Relaxed structures from a DFT study of S on Ge's site at the intrinsic stacking fault on (111) in Ge (Fd-3m)

They can include metastable forms, forms that only their symmetry keeps from distorting, and reference structures, such as a clean host or a free molecule. Many lattices were held, and may come from another functional. Learned potentials proposed many of the starting structures, and made any amorphous part.

A periodic cell with the fault and a point defect at one site (191 Ge and 1 S atoms), relaxed in r2SCAN:
192
Lattice="12.0491 -6.9566 0 0 13.9131 0 0 0 26.2725" pbc="T T T"
Ge 6.027 -3.479 2.44
Ge 10.044 -3.48 2.441
Ge 0.002 -0.002 2.443
Ge 4.018 -0.002 2.443
Ge 8.035 -0.002 2.44
Ge 2.01 3.477 2.443
Ge 6.028 3.477 2.439
Ge 10.043 3.477 2.442
Ge 0.003 6.955 2.44
Ge 4.019 6.955 2.44
Ge 8.036 6.955 2.442
Ge 2.011 10.434 2.442
Ge 8.036 -4.639 3.261
Ge 2.01 -1.16 3.264
Ge 6.028 -1.16 3.26
Ge 10.044 -1.16 3.259
Ge 0.003 2.317 3.264
Ge 4.02 2.318 3.26
Ge 8.036 2.317 3.259
Ge 2.011 5.796 3.26
Ge 6.028 5.796 3.259
Ge 10.044 5.796 3.264
Ge 0.003 9.275 3.261
Ge 4.02 9.274 3.259
Ge 8.034 -4.637 5.722
Ge 2.012 -1.161 5.727
Ge 6.028 -1.16 5.719
Ge 10.044 -1.16 5.718
Ge 0.003 2.317 5.726
Ge 4.023 2.319 5.72
Ge 8.037 2.317 5.719
Ge 2.012 5.795 5.719
Ge 6.027 5.796 5.718
Ge 10.044 5.796 5.727
Ge 0.004 9.271 5.721
Ge 4.02 9.273 5.719
Ge 10.046 -5.799 6.546
Ge 4.022 -2.321 6.538
Ge 8.036 -2.318 6.537
Ge 2.011 1.158 6.542
Ge 6.03 1.159 6.537
Ge 10.044 1.157 6.538
Ge 0.003 4.639 6.537
Ge 4.021 4.638 6.537
Ge 8.034 4.636 6.537
Ge 2.013 8.113 6.537
Ge 6.027 8.115 6.538
Ge 0.003 11.595 6.546
Ge 10.028 -5.791 9.009
Ge 8.031 -2.316 8.993
Ge 2.028 1.167 9.005
Ge 6.033 1.159 8.994
Ge 10.042 1.151 8.995
Ge 0.001 4.64 8.994
Ge 4.023 4.64 8.993
Ge 8.031 4.633 8.994
Ge 2.013 8.108 8.994
Ge 6.021 8.116 8.995
Ge 0.003 11.575 9.009
Ge 4.023 11.589 8.995
Ge 0.006 0 9.735
Ge 6.03 -3.481 9.823
Ge 10.041 -3.47 9.819
Ge 4.03 -0.005 9.817
Ge 8.035 -0.002 9.823
Ge 2.013 3.487 9.817
Ge 6.025 3.475 9.822
Ge 10.036 3.47 9.819
Ge 0.004 6.957 9.823
Ge 4.019 6.954 9.823
Ge 8.026 6.951 9.819
Ge 2.019 10.425 9.819
Ge 6.037 -3.484 12.299
Ge 10.042 -3.459 12.288
S 0.008 0.001 12.286
Ge 4.032 -0.013 12.286
Ge 8.034 -0.003 12.298
Ge 2.007 3.494 12.286
Ge 6.018 3.471 12.299
Ge 10.026 3.471 12.288
Ge 8.022 6.944 12.288
Ge 0.004 6.966 12.299
Ge 4.018 6.954 12.298
Ge 2.029 10.422 12.287
Ge 9.964 -5.748 13.14
Ge 8.036 -2.318 13.127
Ge 2.095 1.207 13.139
Ge 6.026 1.155 13.125
Ge 10.042 1.161 13.123
Ge 0.001 4.645 13.129
Ge 4.016 4.636 13.125
Ge 8.027 4.632 13.13
Ge 2.014 8.113 13.127
Ge 6.029 8.112 13.123
Ge 0.006 11.496 13.14
Ge 4.026 11.587 13.129
Ge 10.029 -5.79 15.599
Ge 4.024 -2.324 15.604
Ge 8.037 -2.321 15.598
Ge 2.022 1.164 15.597
Ge 6.025 1.156 15.597
Ge 10.044 1.161 15.596
Ge 0.002 4.641 15.604
Ge 4.016 4.635 15.597
Ge 8.03 4.633 15.605
Ge 2.01 8.116 15.598
Ge 6.031 8.113 15.596
Ge 0.004 11.576 15.598
Ge 6.033 -3.484 16.421
Ge 10.046 -3.475 16.424
Ge 4.023 -0.006 16.422
Ge 8.037 -0.001 16.417
Ge 2.009 3.481 16.421
Ge 6.022 3.474 16.422
Ge 10.039 3.476 16.422
Ge 0.002 6.961 16.421
Ge 4.021 6.955 16.417
Ge 8.033 6.95 16.423
Ge 2.018 10.432 16.423
Ge 0.001 13.91 16.401
Ge 10.045 -3.48 18.881
Ge 4.016 -0.004 18.879
Ge 8.034 -0.001 18.875
Ge 2.006 3.475 18.879
Ge 6.024 3.475 18.879
Ge 10.041 3.479 18.879
Ge 0.001 6.956 18.879
Ge 4.017 6.954 18.875
Ge 8.035 6.952 18.88
Ge 2.011 10.435 18.881
Ge 6.027 10.432 18.879
Ge 0.001 13.91 18.869
Ge 8.036 -4.641 19.695
Ge 2.007 -1.16 19.696
Ge 6.028 -1.161 19.695
Ge 10.042 -1.159 19.697
Ge 0.002 2.313 19.696
Ge 4.016 2.316 19.696
Ge 8.034 2.316 19.697
Ge 2.01 5.796 19.695
Ge 6.024 5.795 19.697
Ge 10.046 5.797 19.696
Ge 0.002 9.276 19.695
Ge 4.019 9.272 19.697
Ge 8.035 -4.64 22.155
Ge 2.008 -1.16 22.156
Ge 6.027 -1.161 22.155
Ge 10.042 -1.16 22.156
Ge 0.002 2.315 22.155
Ge 4.017 2.317 22.155
Ge 8.034 2.317 22.156
Ge 2.01 5.796 22.155
Ge 6.025 5.795 22.156
Ge 10.044 5.796 22.155
Ge 0.001 9.274 22.155
Ge 4.018 9.273 22.156
Ge 10.043 -5.799 22.975
Ge 4.018 -2.32 22.974
Ge 8.035 -2.321 22.974
Ge 2.01 1.158 22.976
Ge 6.026 1.158 22.975
Ge 10.043 1.159 22.975
Ge 0.002 4.636 22.973
Ge 4.018 4.636 22.975
Ge 8.036 4.637 22.973
Ge 2.01 8.115 22.975
Ge 6.027 8.114 22.975
Ge 0.002 11.593 22.976
Ge 10.043 -5.799 25.435
Ge 4.018 -2.32 25.434
Ge 8.035 -2.321 25.434
Ge 2.01 1.158 25.436
Ge 6.025 1.158 25.435
Ge 10.043 1.158 25.435
Ge 0.002 4.636 25.433
Ge 4.018 4.636 25.435
Ge 8.035 4.636 25.433
Ge 2.01 8.116 25.435
Ge 6.027 8.115 25.435
Ge 0.002 11.593 25.435
Ge 6.027 -3.479 26.253
Ge 10.044 -3.479 26.254
Ge 0.002 -0.001 26.255
Ge 4.018 -0.001 26.255
Ge 8.035 -0.001 26.253
Ge 2.01 3.477 26.255
Ge 6.027 3.477 26.252
Ge 10.043 3.478 26.255
Ge 0.003 6.956 26.253
Ge 4.019 6.956 26.253
Ge 8.036 6.955 26.254
Ge 2.011 10.435 26.255

A periodic cell with the fault and a point defect at one site (191 Ge and 1 S atoms), relaxed in r2SCAN:
192
Lattice="12.0491 -6.9566 0 0 13.9131 0 0 0 26.2725" pbc="T T T"
Ge 6.012 -3.471 2.425
Ge 10.038 -3.474 2.432
Ge 0.001 0 2.437
Ge 4.022 0 2.433
Ge 8.033 0 2.441
Ge 2.011 3.483 2.433
Ge 6.037 3.485 2.426
Ge 10.039 3.473 2.432
Ge 0.001 6.941 2.425
Ge 4.017 6.956 2.441
Ge 8.028 6.957 2.432
Ge 2.011 10.43 2.433
Ge 8.019 -4.629 3.225
Ge 2.014 -1.163 3.244
Ge 0.001 2.325 3.244
Ge 4.031 2.327 3.227
Ge 10.037 5.794 3.243
Ge 0.001 9.258 3.225
Ge 6.027 -1.159 3.263
Ge 10.041 -1.159 3.262
Ge 8.034 2.318 3.263
Ge 2.01 5.798 3.263
Ge 6.025 5.798 3.263
Ge 4.018 9.274 3.263
Ge 7.999 -4.618 5.675
Ge 2.017 -1.164 5.699
Ge 6.026 -1.156 5.726
Ge 10.038 -1.16 5.725
Ge 0.001 2.329 5.699
Ge 4.051 2.339 5.676
Ge 8.035 2.317 5.725
Ge 2.012 5.797 5.726
Ge 6.024 5.8 5.726
Ge 10.033 5.792 5.698
Ge 0.001 9.235 5.675
Ge 4.015 9.273 5.726
Ge 10.009 -5.778 6.45
Ge 4.019 -2.319 6.539
Ge 8.033 -2.32 6.544
Ge 2.042 1.178 6.452
Ge 6.024 1.162 6.545
Ge 10.044 1.16 6.544
Ge 0.001 4.64 6.539
Ge 4.018 4.636 6.544
Ge 8.033 4.638 6.539
Ge 2.007 8.117 6.544
Ge 6.027 8.118 6.544
Ge 0.001 11.556 6.45
S 0 0 8.778
Ge 9.975 -5.759 8.898
Ge 2.074 1.197 8.9
Ge 0.001 11.518 8.898
Ge 4.031 -2.327 8.998
Ge 8.051 -2.342 9.006
Ge 5.995 1.157 9.006
Ge 10.052 1.187 9.006
Ge 3.999 4.613 9.006
Ge 8.02 4.63 8.998
Ge 0.001 4.654 8.998
Ge 1.997 8.143 9.006
Ge 6.054 8.112 9.006
Ge 6.034 -3.484 9.846
Ge 8.033 0 9.834
Ge 6.017 3.474 9.847
Ge 0 6.968 9.846
Ge 4.017 6.956 9.834
Ge 10.082 -3.482 9.877
Ge 3.994 -0.033 9.878
Ge 1.969 3.475 9.878
Ge 10.025 3.516 9.878
Ge 8.057 6.924 9.878
Ge 2.026 10.472 9.877
Ge -0.001 0.001 11.997
Ge 6.023 -3.477 12.323
Ge 8.033 0.001 12.312
Ge 6.026 3.479 12.323
Ge 0.001 6.955 12.322
Ge 4.017 6.957 12.313
Ge 10.046 -3.524 12.355
Ge 3.975 0.018 12.355
Ge 2.003 3.433 12.355
Ge 10.078 3.506 12.355
Ge 8.075 6.975 12.355
Ge 1.972 10.462 12.354
Ge 4.01 -2.316 13.139
Ge 8.041 -2.323 13.13
Ge 6.015 1.154 13.131
Ge 10.04 1.169 13.13
Ge -0.001 4.631 13.139
Ge 4.006 4.633 13.131
Ge 8.037 4.64 13.139
Ge 2.008 8.125 13.13
Ge 6.033 8.11 13.13
Ge 10.141 -5.856 13.153
Ge 1.907 1.101 13.152
Ge -0.001 11.71 13.152
Ge 10.037 -5.794 15.619
Ge 4.017 -2.319 15.617
Ge 8.038 -2.32 15.61
Ge 2.012 1.162 15.618
Ge 6.021 1.156 15.61
Ge 10.04 1.164 15.61
Ge 0 4.638 15.617
Ge 4.012 4.636 15.61
Ge 8.033 4.637 15.617
Ge 2.01 8.121 15.61
Ge 6.028 8.112 15.61
Ge 0.001 11.589 15.619
Ge 6.028 -3.479 16.427
Ge 10.044 -3.48 16.438
Ge 0.001 0 16.439
Ge 4.014 0 16.438
Ge 8.034 0 16.426
Ge 2.007 3.476 16.438
Ge 6.024 3.478 16.427
Ge 10.044 3.481 16.438
Ge 0.001 6.96 16.427
Ge 4.017 6.957 16.426
Ge 8.037 6.957 16.438
Ge 2.008 10.438 16.438
Ge 6.027 -3.481 18.884
Ge 10.043 -3.475 18.891
Ge 0 -0.001 18.885
Ge 4.018 -0.004 18.891
Ge 8.032 -0.001 18.883
Ge 2.006 3.481 18.891
Ge 6.021 3.476 18.884
Ge 10.036 3.477 18.891
Ge 0 6.959 18.884
Ge 4.016 6.956 18.883
Ge 8.03 6.952 18.891
Ge 2.012 10.434 18.891
Ge 8.035 -4.64 19.702
Ge 2.006 -1.159 19.704
Ge 6.027 -1.162 19.703
Ge 10.042 -1.157 19.703
Ge 0 2.316 19.703
Ge 4.014 2.317 19.703
Ge 8.03 2.317 19.703
Ge 2.008 5.8 19.703
Ge 6.022 5.795 19.703
Ge 10.043 5.798 19.703
Ge 0 9.278 19.702
Ge 4.019 9.274 19.703
Ge 8.033 -4.638 22.16
Ge 2.008 -1.16 22.16
Ge 6.027 -1.161 22.16
Ge 10.041 -1.157 22.159
Ge 0 2.318 22.159
Ge 4.016 2.318 22.161
Ge 8.03 2.316 22.16
Ge 2.008 5.799 22.16
Ge 6.022 5.795 22.16
Ge 10.041 5.797 22.159
Ge 0 9.275 22.16
Ge 4.018 9.273 22.16
Ge 10.041 -5.798 22.977
Ge 4.016 -2.319 22.971
Ge 8.034 -2.319 22.977
Ge 2.008 1.159 22.978
Ge 6.024 1.158 22.978
Ge 10.041 1.16 22.977
Ge 0 4.637 22.971
Ge 4.016 4.637 22.978
Ge 8.033 4.637 22.971
Ge 2.009 8.117 22.977
Ge 6.026 8.115 22.977
Ge 0 11.594 22.978
Ge 10.04 -5.797 25.435
Ge 4.014 -2.318 25.426
Ge 8.032 -2.318 25.434
Ge 2.009 1.159 25.436
Ge 6.026 1.159 25.434
Ge 10.041 1.157 25.434
Ge 0 4.634 25.426
Ge 4.017 4.638 25.434
Ge 8.035 4.638 25.426
Ge 2.009 8.114 25.434
Ge 6.023 8.116 25.434
Ge 0 11.593 25.435
Ge 6.019 -3.475 26.243
Ge 10.041 -3.476 26.248
Ge 4.019 -0.001 26.249
Ge 2.009 3.48 26.249
Ge 6.031 3.481 26.243
Ge 10.04 3.477 26.248
Ge 0.001 6.95 26.243
Ge 8.031 6.955 26.248
Ge 2.011 10.433 26.249
Ge 0 0 26.252
Ge 8.034 0 26.254
Ge 4.017 6.956 26.255

A periodic cell with the fault and a point defect at one site (191 Ge and 1 S atoms), relaxed in r2SCAN:
192
Lattice="12.0491 -6.9566 0 0 13.9131 0 0 0 26.2725" pbc="T T T"
Ge 10.066 -3.471 2.443
Ge 0.022 0.012 2.44
Ge 4.036 0.014 2.442
Ge 8.049 0.008 2.438
Ge 2.03 3.487 2.442
Ge 6.049 3.492 2.423
Ge 10.06 3.489 2.438
Ge 4.032 6.966 2.438
Ge 8.052 6.967 2.438
Ge 2.027 10.452 2.443
Ge 6.051 -3.473 2.453
Ge 0.018 6.976 2.453
Ge 4.049 2.338 3.25
Ge 8.066 -4.634 3.278
Ge 6.044 -1.151 3.263
Ge 2.028 -1.144 3.269
Ge 10.059 -1.15 3.255
Ge 0.024 2.328 3.269
Ge 8.053 2.33 3.252
Ge 2.026 5.809 3.263
Ge 6.045 5.809 3.252
Ge 10.062 5.809 3.252
Ge 0.02 9.302 3.278
Ge 4.034 9.285 3.255
Ge 6.04 -1.151 5.724
Ge 10.066 -1.152 5.711
Ge 2.048 -1.085 5.729
Ge 0.085 2.316 5.729
Ge 4.047 2.336 5.701
Ge 8.054 2.322 5.711
Ge 2.024 5.806 5.724
Ge 6.038 5.814 5.71
Ge 10.043 5.798 5.713
Ge 4.035 9.293 5.711
Ge 8.075 -4.634 5.752
Ge 0.024 9.309 5.752
Ge 10.121 -5.808 6.54
Ge 4.026 -2.307 6.537
Ge 8.057 -2.307 6.539
Ge 6.049 1.173 6.533
Ge 10.061 1.166 6.531
Ge 0.015 4.639 6.537
Ge 8.037 4.64 6.534
Ge 4.041 4.651 6.533
Ge 2.031 8.131 6.539
Ge 6.041 8.13 6.531
Ge 0.031 11.668 6.54
Ge 2.089 1.206 6.629
Ge 8.054 -2.357 8.995
Ge 4.045 -2.251 8.994
Ge 6.04 1.146 8.988
Ge 10.033 1.097 8.984
Ge 11.992 4.536 9.014
Ge 0.073 4.628 8.993
Ge 8.02 4.63 8.991
Ge 4.013 4.657 8.988
Ge 5.966 8.14 8.984
Ge 9.926 8.117 9.014
Ge 1.987 8.153 8.995
Ge 1.781 1.028 9.074
Ge 3.972 0.087 9.746
Ge 2.062 3.395 9.745
Ge 6.021 -3.469 9.815
Ge 10.108 -3.472 9.843
Ge 8.034 -0.036 9.815
Ge 9.983 3.394 9.82
Ge 6.017 3.474 9.8
Ge 0.007 6.948 9.815
Ge 7.931 6.948 9.82
Ge 3.987 6.975 9.815
Ge 2.047 10.489 9.843
S 11.188 6.459 10.216
Ge 4.032 -0.008 12.219
Ge 2.009 3.496 12.219
Ge 10.042 -3.466 12.311
Ge 8.021 -0.01 12.288
Ge 12.04 -0.004 12.29
Ge 10.014 3.449 12.292
Ge 6.018 3.474 12.277
Ge 7.994 6.947 12.292
Ge 4.002 6.951 12.288
Ge 2.02 10.43 12.311
Ge 6.016 10.428 12.29
Ge 11.977 6.915 12.394
Ge 2.02 1.166 13.016
Ge 4.019 -2.304 13.115
Ge 8.018 -2.323 13.121
Ge 10.025 1.137 13.124
Ge 6.011 1.156 13.104
Ge 0.014 4.632 13.115
Ge 4.006 4.627 13.104
Ge 8.019 4.629 13.118
Ge 12.028 4.571 13.139
Ge 1.998 8.105 13.121
Ge 5.998 8.113 13.124
Ge 9.973 8.131 13.139
Ge 1.982 1.144 15.529
Ge 4.014 -2.317 15.59
Ge 8.025 -2.324 15.596
Ge 10.031 1.146 15.598
Ge 6.015 1.156 15.581
Ge 0.001 4.634 15.59
Ge 4.008 4.63 15.581
Ge 8.023 4.632 15.595
Ge 12.038 4.622 15.614
Ge 2 8.111 15.596
Ge 6.008 8.113 15.598
Ge 10.022 8.114 15.614
Ge 10.038 -3.474 16.419
Ge 3.999 0.005 16.394
Ge 8.02 -0.004 16.418
Ge 12.043 -0.005 16.419
Ge 2.004 3.46 16.394
Ge 6.015 3.473 16.412
Ge 10.027 3.465 16.422
Ge 4.006 6.947 16.418
Ge 8.014 6.951 16.422
Ge 12.041 6.952 16.408
Ge 2.011 10.43 16.419
Ge 6.017 10.432 16.419
Ge 10.041 -3.477 18.876
Ge 0.002 0.001 18.87
Ge 4.009 0.005 18.858
Ge 8.028 -0.001 18.874
Ge 12.047 -0.003 18.875
Ge 2.009 3.469 18.858
Ge 6.022 3.477 18.871
Ge 10.038 3.475 18.878
Ge 4.013 6.953 18.874
Ge 8.029 6.955 18.878
Ge 2.009 10.434 18.876
Ge 6.022 10.434 18.875
Ge 8.033 -4.636 19.693
Ge 2.011 -1.159 19.692
Ge 6.018 -1.157 19.687
Ge 10.039 -1.158 19.695
Ge 0.002 2.32 19.692
Ge 4.015 2.318 19.691
Ge 8.03 2.318 19.694
Ge 2.007 5.79 19.687
Ge 6.022 5.795 19.694
Ge 10.043 5.798 19.687
Ge 0.001 9.274 19.693
Ge 4.017 9.272 19.695
Ge 6.027 -1.155 22.149
Ge 2.013 5.797 22.149
Ge 10.051 5.802 22.147
Ge 8.039 -4.634 22.153
Ge 2.017 -1.156 22.154
Ge 10.046 -1.156 22.155
Ge 0.008 2.324 22.154
Ge 4.022 2.322 22.151
Ge 8.038 2.322 22.154
Ge 6.03 5.799 22.154
Ge 0.007 9.279 22.153
Ge 4.022 9.277 22.155
Ge 10.05 -5.792 22.97
Ge 4.025 -2.317 22.977
Ge 8.038 -2.314 22.972
Ge 2.017 1.164 22.975
Ge 6.031 1.163 22.972
Ge 10.049 1.164 22.973
Ge 0.007 4.644 22.977
Ge 4.023 4.641 22.972
Ge 8.045 4.644 22.967
Ge 2.015 8.117 22.972
Ge 6.033 8.12 22.973
Ge 0.009 11.599 22.97
Ge 10.056 -5.789 25.43
Ge 4.033 -2.314 25.439
Ge 8.046 -2.312 25.433
Ge 2.022 1.167 25.435
Ge 6.037 1.167 25.431
Ge 10.053 1.167 25.434
Ge 0.013 4.649 25.439
Ge 4.029 4.644 25.431
Ge 8.051 4.648 25.426
Ge 2.021 8.123 25.433
Ge 6.038 8.122 25.433
Ge 0.015 11.602 25.43
Ge 6.045 3.49 26.241
Ge 6.044 -3.474 26.261
Ge 10.055 -3.471 26.254
Ge 0.014 0.008 26.252
Ge 4.031 0.007 26.255
Ge 8.046 0.008 26.251
Ge 2.022 3.487 26.255
Ge 10.058 3.487 26.25
Ge 0.014 6.971 26.261
Ge 4.03 6.963 26.251
Ge 8.049 6.966 26.25
Ge 2.022 10.443 26.254

A periodic cell with the fault and a point defect at one site (191 Ge and 1 S atoms), relaxed in r2SCAN:
192
Lattice="12.0491 -6.9566 0 0 13.9131 0 0 0 26.2725" pbc="T T T"
Ge 6.025 -3.479 2.43
Ge 10.044 -3.479 2.435
Ge 0.003 -0.002 2.437
Ge 4.02 -0.002 2.436
Ge 8.037 -0.002 2.433
Ge 2.012 3.477 2.436
Ge 6.03 3.477 2.433
Ge 10.044 3.476 2.436
Ge 0.004 6.952 2.432
Ge 4.021 6.955 2.433
Ge 8.036 6.955 2.436
Ge 2.013 10.433 2.435
Ge 8.034 -4.637 3.249
Ge 2.012 -1.161 3.254
Ge 6.029 -1.161 3.253
Ge 10.045 -1.16 3.253
Ge 0.004 2.318 3.254
Ge 4.021 2.318 3.253
Ge 8.037 2.317 3.253
Ge 2.013 5.796 3.253
Ge 6.028 5.795 3.253
Ge 10.045 5.796 3.256
Ge 0.005 9.272 3.251
Ge 4.021 9.273 3.252
Ge 8.034 -4.638 5.712
Ge 2.018 -1.166 5.715
Ge 6.031 -1.161 5.713
Ge 10.044 -1.158 5.713
Ge 0.002 2.323 5.716
Ge 4.02 2.316 5.717
Ge 8.035 2.315 5.713
Ge 2.013 5.797 5.713
Ge 6.025 5.794 5.713
Ge 10.04 5.793 5.718
Ge 0.004 9.272 5.714
Ge 4.022 9.27 5.713
Ge 10.044 -5.798 6.526
Ge 4.027 -2.324 6.532
Ge 8.04 -2.321 6.536
Ge 2.007 1.154 6.529
Ge 6.027 1.156 6.537
Ge 10.045 1.161 6.536
Ge 0.004 4.642 6.531
Ge 4.018 4.635 6.537
Ge 8.032 4.633 6.532
Ge 2.013 8.117 6.536
Ge 6.031 8.113 6.536
Ge 0.005 11.594 6.528
Ge 9.978 -5.757 8.974
Ge 4.026 -2.326 8.988
Ge 8.036 -2.317 8.992
Ge 2.078 1.197 8.979
Ge 6.028 1.158 8.993
Ge 10.042 1.158 8.993
Ge 0.001 4.643 8.988
Ge 4.018 4.637 8.994
Ge 8.03 4.633 8.988
Ge 2.013 8.112 8.992
Ge 6.026 8.113 8.993
Ge 0.006 11.515 8.977
Ge 6.036 -3.483 9.817
Ge 10.044 -3.465 9.824
S 0.011 0 9.829
Ge 4.031 -0.012 9.826
Ge 8.033 -0.002 9.82
Ge 2.007 3.492 9.826
Ge 6.021 3.474 9.819
Ge 10.031 3.473 9.825
Ge 8.026 6.947 9.824
Ge 0.004 6.962 9.817
Ge 4.018 6.954 9.82
Ge 2.026 10.426 9.825
Ge 6.03 -3.479 12.293
Ge 10.043 -3.472 12.295
Ge 4.028 -0.005 12.297
Ge 8.035 0 12.294
Ge 2.011 3.486 12.297
Ge 6.027 3.477 12.295
Ge 10.038 3.474 12.295
Ge 0.004 6.958 12.293
Ge 4.02 6.954 12.294
Ge 8.03 6.953 12.294
Ge 2.018 10.429 12.296
Ge 0.009 0 12.397
Ge 10.031 -5.791 13.116
Ge 4.022 -2.322 13.123
Ge 8.033 -2.317 13.122
Ge 2.029 1.168 13.12
Ge 6.031 1.159 13.123
Ge 10.043 1.155 13.121
Ge 0.002 4.64 13.123
Ge 4.021 4.639 13.123
Ge 8.032 4.635 13.123
Ge 2.012 8.111 13.122
Ge 6.024 8.116 13.121
Ge 0.003 11.577 13.117
Ge 10.039 -5.796 15.594
Ge 4.018 -2.32 15.599
Ge 8.034 -2.319 15.597
Ge 2.014 1.162 15.597
Ge 6.027 1.157 15.598
Ge 10.042 1.158 15.596
Ge 0.001 4.638 15.599
Ge 4.018 4.638 15.598
Ge 8.033 4.637 15.599
Ge 2.011 8.114 15.597
Ge 6.026 8.115 15.596
Ge 0.001 11.59 15.595
Ge 6.027 -3.479 16.418
Ge 10.043 -3.477 16.42
Ge 0.002 0 16.406
Ge 4.02 -0.002 16.421
Ge 8.035 -0.001 16.418
Ge 2.01 3.481 16.421
Ge 6.026 3.477 16.418
Ge 10.041 3.477 16.42
Ge 0.002 6.957 16.418
Ge 4.019 6.956 16.419
Ge 8.033 6.955 16.42
Ge 2.011 10.433 16.42
Ge 10.041 -3.479 18.877
Ge 4.016 -0.003 18.877
Ge 8.033 -0.001 18.876
Ge 2.007 3.478 18.878
Ge 6.024 3.477 18.876
Ge 10.04 3.477 18.877
Ge 0 6.955 18.875
Ge 4.017 6.955 18.876
Ge 8.032 6.955 18.877
Ge 2.008 10.434 18.877
Ge 6.024 10.433 18.876
Ge -0.001 13.912 18.867
Ge 8.033 -4.639 19.693
Ge 6.026 -1.161 19.694
Ge 10.041 -1.159 19.694
Ge 0 2.316 19.692
Ge 4.016 2.318 19.693
Ge 8.032 2.317 19.695
Ge 2.009 5.798 19.694
Ge 6.024 5.795 19.695
Ge 10.043 5.797 19.692
Ge 0 9.274 19.693
Ge 4.017 9.274 19.695
Ge 2.006 12.753 19.692
Ge 8.034 -4.639 22.153
Ge 2.008 -1.16 22.15
Ge 6.027 -1.161 22.152
Ge 10.042 -1.161 22.152
Ge 0.001 2.316 22.151
Ge 4.017 2.317 22.152
Ge 8.033 2.317 22.153
Ge 2.01 5.797 22.152
Ge 6.025 5.795 22.153
Ge 10.043 5.796 22.151
Ge 0.001 9.274 22.152
Ge 4.018 9.274 22.153
Ge 10.042 -5.798 22.971
Ge 4.017 -2.319 22.967
Ge 8.034 -2.32 22.971
Ge 2.009 1.158 22.971
Ge 6.025 1.158 22.971
Ge 10.042 1.158 22.971
Ge 0.002 4.636 22.968
Ge 4.017 4.636 22.971
Ge 8.035 4.637 22.969
Ge 2.009 8.115 22.971
Ge 6.026 8.114 22.971
Ge 0.001 11.593 22.971
Ge 10.042 -5.799 25.431
Ge 4.017 -2.319 25.426
Ge 8.035 -2.321 25.43
Ge 2.01 1.158 25.431
Ge 6.026 1.158 25.43
Ge 10.043 1.158 25.43
Ge 0.002 4.635 25.427
Ge 4.018 4.636 25.43
Ge 8.036 4.636 25.428
Ge 2.01 8.115 25.43
Ge 6.027 8.114 25.43
Ge 0.002 11.592 25.431
Ge 6.024 -3.478 26.245
Ge 10.045 -3.479 26.249
Ge 0.002 -0.002 26.249
Ge 4.018 -0.002 26.249
Ge 8.035 -0.001 26.247
Ge 2.01 3.477 26.249
Ge 6.029 3.478 26.247
Ge 10.043 3.477 26.25
Ge 0.003 6.953 26.247
Ge 4.019 6.955 26.247
Ge 8.035 6.954 26.25
Ge 2.011 10.434 26.249
